Relaxed point defects in CaBa2H6 (Pnma)

Each is one defect in a periodic cell, named by the atoms that it adds and removes. Nearby atoms may have rearranged, and its site needn't be the most stable one. Unless it was free, the lattice is the bulk crystal's, which may come from another functional.

Cs in place of one Ba atom (Ba15Ca8CsH48, charge +1), loosely relaxed in r2SCAN+rVV10:
72
Lattice="-6.3991 0 7.4248 6.3991 0 7.4248 0 11.9063 0" pbc="T T T"
H -0.304 8.743 1.727
H 0.088 1.16 2.225
H 0.209 9.035 2.278
H 0.004 4.645 2.368
Ca -1.715 2.974 2.804
H 2.337 2.949 3.037
Ba -1.605 11.035 3.078
Ba -1.603 6.768 3.216
H 1.668 10.537 3.158
H 1.876 7.258 3.342
H -2.19 1.247 4.215
H -2.267 4.624 4.263
H -2.226 8.955 4.306
Ba 1.626 0.999 4.438
Ba 1.646 4.912 4.486
Ca 1.725 8.917 4.848
H -0.232 2.947 4.939
H -0.038 7.159 5.345
H -0.092 10.737 5.286
H -3.107 7.052 5.606
H -3.28 10.786 5.827
H 3.071 7.216 5.936
H 3.051 10.682 5.945
H -3.499 2.944 6.319
H 2.959 3.042 6.274
Ca 4.954 8.975 6.251
H -5.62 8.996 6.544
Ca -1.481 8.95 6.531
Ba 4.792 1.044 6.618
Ba -1.533 1.062 6.689
Ba -1.557 4.882 6.713
Ba 4.822 5.018 6.726
H -5.465 1.189 6.926
H -5.539 4.549 6.882
H 0.85 8.948 6.884
H 1.081 1.189 6.963
H 1.028 4.769 6.985
H -1.088 7.135 7.873
H 5.137 10.6 7.916
H -0.981 10.766 7.859
Cs -4.816 6.881 8.048
Ba -4.909 10.892 8.004
H 5.461 2.978 8.096
H 4.686 7.572 8.108
H -0.783 2.956 8.182
Ba 1.517 6.936 8.2
Ba 1.526 10.938 8.214
Ca -4.958 2.934 8.339
Ca 1.525 2.985 8.321
H -2.893 9.123 8.495
H -3.181 1.04 8.86
H 3.324 1.116 8.949
H -3 4.64 8.944
H 3.306 4.829 8.956
H 0.102 1.008 9.624
H 0.072 4.924 9.642
H 0.238 8.937 9.979
Ca -1.731 3.009 10.26
Ba -1.839 6.993 10.295
Ba -1.766 10.906 10.273
H 2.306 2.983 10.43
H 2.269 7.176 10.608
H 2.281 10.675 10.616
H -2.252 1.162 11.557
H -2.191 4.82 11.638
H -2.462 8.97 11.722
Ba 1.624 1.029 11.871
Ba 1.58 4.914 11.902
Ca 1.747 8.917 11.945
H -0.316 2.934 12.209
H -0.221 7.139 12.525
H -0.197 10.833 12.552

Cs in place of one Ba atom (Ba15Ca8CsH48, atomic moments summing to 0.3 μB), loosely relaxed in r2SCAN+rVV10:
72
Lattice="-6.3991 0 7.4248 6.3991 0 7.4248 0 11.9063 0" pbc="T T T"
H -0.358 8.834 1.742
H 0.1 1.143 2.229
H 0.166 8.998 2.338
H -0.002 4.642 2.366
Ca -1.735 2.982 2.79
Ba -1.682 11.004 3
H 2.325 2.95 3.054
Ba -1.672 6.845 3.093
H 1.862 10.547 3.192
H 1.95 7.284 3.372
H -2.241 1.249 4.181
H -2.267 4.668 4.215
H -2.265 8.971 4.327
Ba 1.607 0.997 4.461
Ba 1.616 4.926 4.487
H -0.267 2.951 4.918
Ca 1.762 8.934 4.887
H -0.112 10.713 5.201
H -0.082 7.158 5.264
H -3.129 7.057 5.637
H -3.274 10.816 5.864
H 3.058 7.199 6.001
H 3.036 10.738 5.971
H 2.919 3.008 6.243
H -3.495 2.944 6.294
Ca 4.975 8.935 6.374
Ca -1.509 8.949 6.506
H -5.56 9.011 6.546
Ba 4.8 1.033 6.629
Ba -1.538 1.062 6.646
Ba -1.574 4.89 6.683
Ba 4.826 4.969 6.683
H -5.51 4.539 6.894
H 0.78 8.953 6.874
H -5.447 1.186 6.956
H 1.042 1.189 6.958
H 0.999 4.777 6.97
H -1.03 10.777 7.85
H -1.101 7.127 7.863
H 5.339 10.664 7.901
H 5.137 7.287 7.961
Ba -4.846 10.884 8.042
H -0.794 2.962 8.145
H 5.479 2.96 8.1
Cs -4.778 6.884 8.074
Ba 1.49 6.96 8.229
Ba 1.492 10.925 8.245
Ca 1.516 2.99 8.307
Ca -4.948 2.936 8.354
H -2.859 9.09 8.538
H -3.151 1.09 8.859
H 3.289 1.152 8.891
H -3.009 4.599 8.919
H 3.28 4.796 8.896
H 0.063 1.068 9.675
H 0.048 4.897 9.673
H 0.22 8.934 9.98
Ca -1.737 3.001 10.233
Ba -1.808 7.013 10.31
Ba -1.746 10.886 10.303
H 2.292 2.988 10.426
H 2.18 7.096 10.655
H 2.179 10.772 10.689
H -2.258 1.164 11.561
H -2.228 4.819 11.605
H -2.408 8.962 11.796
Ba 1.595 1.063 11.906
Ba 1.58 4.911 11.915
Ca 1.741 8.915 11.922
H -0.353 2.963 12.234
H -0.21 7.111 12.523
H -0.211 10.851 12.561

Cs in place of one Ba atom (Ba31Ca16CsH96, charge -1), relaxed in r2SCAN+rVV10:
144
Lattice="0 11.9063 -7.4248 0 -11.9063 -7.4248 -12.7982 0 -7.4248" pbc="T T T"
H -12.671 1.102 -19.997
H -12.548 -2.975 -19.735
H -10.609 -1.189 -19.006
H -8.57 1.169 -18.122
H -8.758 -2.93 -17.897
Ba -11.138 1.006 -17.755
Ba -11.146 4.891 -17.77
Ca -11.118 -2.997 -17.685
H -6.515 -1.135 -17.122
H -9.557 -4.837 -16.547
H -9.713 -1.144 -16.284
H -9.867 2.964 -15.993
Ca -7.915 -2.969 -15.768
H -12.063 -2.89 -15.669
Ba -7.942 1.027 -15.634
Ba -7.934 4.923 -15.625
H -5.57 -2.978 -15.549
H -11.998 8.924 -15.526
H -11.826 -7.362 -15.372
H -11.763 1.123 -15.262
H -5.373 1.177 -15.29
H -11.772 4.746 -15.28
H -7.445 -4.789 -14.431
H -7.364 -1.155 -14.429
H -1.042 -1.191 -14.413
H -7.39 7.117 -14.38
H -7.211 2.97 -14.158
Cs -11.232 -4.973 -14.099
Ba -4.885 -4.935 -14.072
Ba -4.842 -1.038 -14.077
Ba -11.274 6.969 -14.074
Ba -11.273 10.862 -14.057
Ba -11.265 -1.124 -14.042
Ca -11.278 -8.974 -13.916
Ca -11.272 2.943 -13.942
Ca -4.863 2.973 -13.939
H -2.943 -2.995 -13.697
H -9.184 -2.853 -13.66
H -9.343 8.92 -13.682
H -9.476 -10.802 -13.41
H -9.367 -7.335 -13.38
H -9.476 1.115 -13.405
H -3.089 1.113 -13.402
H -9.477 4.801 -13.404
H -3.087 4.774 -13.395
H -6.282 -7.088 -12.599
H -12.679 1.112 -12.582
H -6.268 1.139 -12.588
H -12.686 4.806 -12.591
H -6.269 4.806 -12.584
H -12.748 -7.277 -12.48
H -6.136 -3.004 -12.312
H -6.125 8.907 -12.301
Ca -8.089 -8.93 -12.062
H -12.593 -2.885 -12.13
Ba -8.127 -4.918 -11.955
Ca -8.07 2.964 -12.045
Ca -1.668 2.972 -12.03
Ba -1.674 -4.934 -11.915
Ba -8.03 -1.042 -11.942
Ba -1.683 -1.033 -11.934
Ba -8.076 6.978 -11.874
Ba -8.049 10.878 -11.936
H -10.422 -8.974 -11.79
H -10.413 2.963 -11.838
H -4.021 2.962 -11.821
H -4.228 -4.785 -11.601
H -10.58 -1.182 -11.561
H -4.248 -1.192 -11.583
H -10.651 7.119 -11.611
H -4.165 7.116 -11.576
H -10.62 -4.771 -11.405
H -8.578 -7.137 -10.686
H -2.188 -7.146 -10.696
H -8.562 1.168 -10.701
H -2.189 1.171 -10.692
H -8.563 4.736 -10.7
H -2.176 4.776 -10.682
H -2.397 -2.975 -10.468
Ba -4.747 -10.873 -10.352
Ba -4.748 -6.98 -10.36
H -8.76 -2.97 -10.435
Ba -11.129 1.026 -10.353
Ba -4.739 1.019 -10.355
Ba -11.133 4.904 -10.351
Ba -4.727 4.923 -10.357
H -2.38 8.904 -10.443
Ca -11.115 -2.959 -10.203
Ca -4.738 -3.002 -10.242
Ca -4.718 8.91 -10.244
H -6.665 -8.934 -9.97
H -6.654 2.964 -9.976
H -0.278 2.938 -9.916
H -0.167 -1.06 -9.754
H -0.138 -4.856 -9.731
H -6.541 -4.825 -9.719
H -6.509 -1.144 -9.681
H -6.474 7.092 -9.699
H -0.125 7.046 -9.621
H -3.379 -4.817 -8.954
H -3.327 -1.141 -8.879
H -3.321 7.076 -8.851
H -3.315 10.765 -8.888
H -9.687 -4.815 -8.807
H -9.728 -1.145 -8.846
H -3.469 -8.934 -8.588
H -9.827 2.925 -8.614
H -3.46 2.966 -8.587
Ca -7.923 -3.007 -8.319
Ca -1.549 -2.977 -8.348
Ca -1.528 8.907 -8.33
Ba -1.542 -10.877 -8.218
Ba -1.522 -7.006 -8.204
Ba -7.927 1.015 -8.213
Ba -1.531 1.01 -8.208
Ba -7.947 4.894 -8.202
Ba -1.535 4.907 -8.201
H -5.579 -2.994 -8.118
H -5.373 -7.136 -7.865
H -11.778 1.16 -7.866
H -5.363 1.171 -7.873
H -5.375 4.762 -7.875
H -1.317 -4.781 -7.023
H -7.422 -1.201 -6.991
H -1.041 -1.199 -6.968
H -1.035 7.12 -6.974
H -0.853 -8.971 -6.723
H -7.174 2.94 -6.744
H -0.813 2.956 -6.729
Ba -4.806 -4.929 -6.637
Ba -4.867 -1.039 -6.647
Ca -4.869 2.966 -6.523
H -2.97 -2.921 -6.233
H -3.086 1.138 -5.98
H -3.082 4.805 -5.981
H -6.267 1.121 -5.16
Ca -1.675 2.968 -4.615
Ba -1.583 -4.93 -4.506
Ba -1.685 -1.033 -4.479
H -4.023 2.974 -4.405
H -4.255 -1.18 -4.15
H -2.202 1.186 -3.269
H -0.27 2.942 -2.617
H -0.133 -1.102 -2.23
